Relaxed structures from a DFT study of the etch step (*O)2SiF2 + HCl(g) → (*O)SiClF2 + *OH (HCl breaking the Si-O back bond; once the site has reacted with 1 HF) on amorphous SiO2 with 1.4 free OH per nm²

They can include metastable forms, forms that only their symmetry keeps from distorting, and reference structures, such as a clean host or a free molecule. Many lattices were held, and may come from another functional. Learned potentials proposed many of the starting structures, and made any amorphous part.

A slab (1 Cl, 2 F, 9 H, 57 O and 29 Si atoms), relaxed in r2SCAN+rVV10 with the first 34 atoms held:
98
Lattice="12.0481 0 0 -0.1842 12.0409 0 0 0 25" pbc="T T F"
H 6.495 8.504 6
H 1.397 2.37 6.221
H 5.891 4.253 6.189
H 11.44 11.547 6.236
O 0.269 11.59 6.618
O 0.771 2.226 6.933
O 8.161 3.645 7.092
H 10.634 4.226 7.212
Si 6.606 3.958 7.436
Si 6.571 8.685 7.449
Si 0.771 0.764 7.654
O 7.192 10.182 7.744
H 2.94 4.14 7.884
Si 9.444 3.98 8.027
O 5.941 2.668 8.148
O 7.549 7.546 8.092
O 5.076 8.57 8.086
O 2.237 0.405 8.21
O 6.488 5.182 8.481
O 9.145 0.083 8.704
O 11.695 0.874 8.784
O 9.067 5.368 8.81
O 3.884 10.753 8.875
O 9.703 2.679 8.951
Si 7.654 6.183 8.968
Si 7.948 10.878 9
Si 3.326 0.06 9.346
Si 10.2 1.178 9.301
Si 4.285 9.267 9.312
O 8.806 9.659 9.647
O 2.968 8.441 9.835
O 6.863 11.426 10.101
O 5.329 9.28 10.562
O 2.308 11.819 10.685
Si 2.934 4.271 9.355
O 2.945 5.87 9.49
O 4.482 1.153 9.654
Si 5.339 2.524 9.658
O 4.316 3.718 9.995
O 1.718 3.58 10.214
O 7.344 6.457 10.516
Si 2.844 7.025 10.587
O 6.522 2.662 10.78
O 10.351 1.061 10.886
Si 9.196 9.515 11.242
O 1.408 6.805 11.325
O 4.148 7.026 11.567
O 9.076 3.219 11.705
O 9.045 7.988 11.722
O 10.639 10.089 11.685
Si 7.078 11.553 11.68
Si 1.324 3.271 11.775
O 11.754 3.094 11.904
Si 5.033 8.362 11.91
O 7.957 0.934 12.048
Si 10.383 2.242 11.991
Si 7.611 2.527 11.969
Si 7.733 7.057 11.965
O 8.098 10.375 12.054
Si 2.056 0.251 12.188
O 2.063 1.895 12.262
O 6.458 7.904 12.514
O 0.358 11.827 12.547
O 5.767 11.57 12.618
O 1.74 4.588 12.673
H 8.698 5.234 12.814
Si 1.241 6.15 12.808
O 4.136 9.242 12.907
Si 11.377 10.663 13.025
O 8.054 5.912 13.053
O 2.886 11.599 13.262
O 10.183 1.489 13.386
O 7.176 2.996 13.449
O 11.82 6.128 13.526
O 0.232 9.441 13.604
O 2.028 7.271 13.712
Si 3.603 10.316 13.984
O 10.255 11.216 14.118
Si 9.275 0.369 14.219
Si 6.077 11.733 14.241
O 7.701 11.447 14.326
Si 1.294 8.547 14.459
O 6.057 1.16 14.872
Si 7.228 2.297 14.944
O 2.495 9.546 14.914
O 4.904 10.79 14.862
O 8.659 1.529 15.244
Si 11.71 6.366 15.158
Cl 8.32 8.707 15.227
O 10.135 6.339 15.515
O 0.361 7.788 15.568
H 0.127 4.311 15.95
H 7.108 4.275 16.018
O 0.452 5.214 15.966
O 6.886 3.342 16.097
F 7.667 6.015 16.183
Si 8.869 7.042 16.18
F 9.158 7.374 17.687
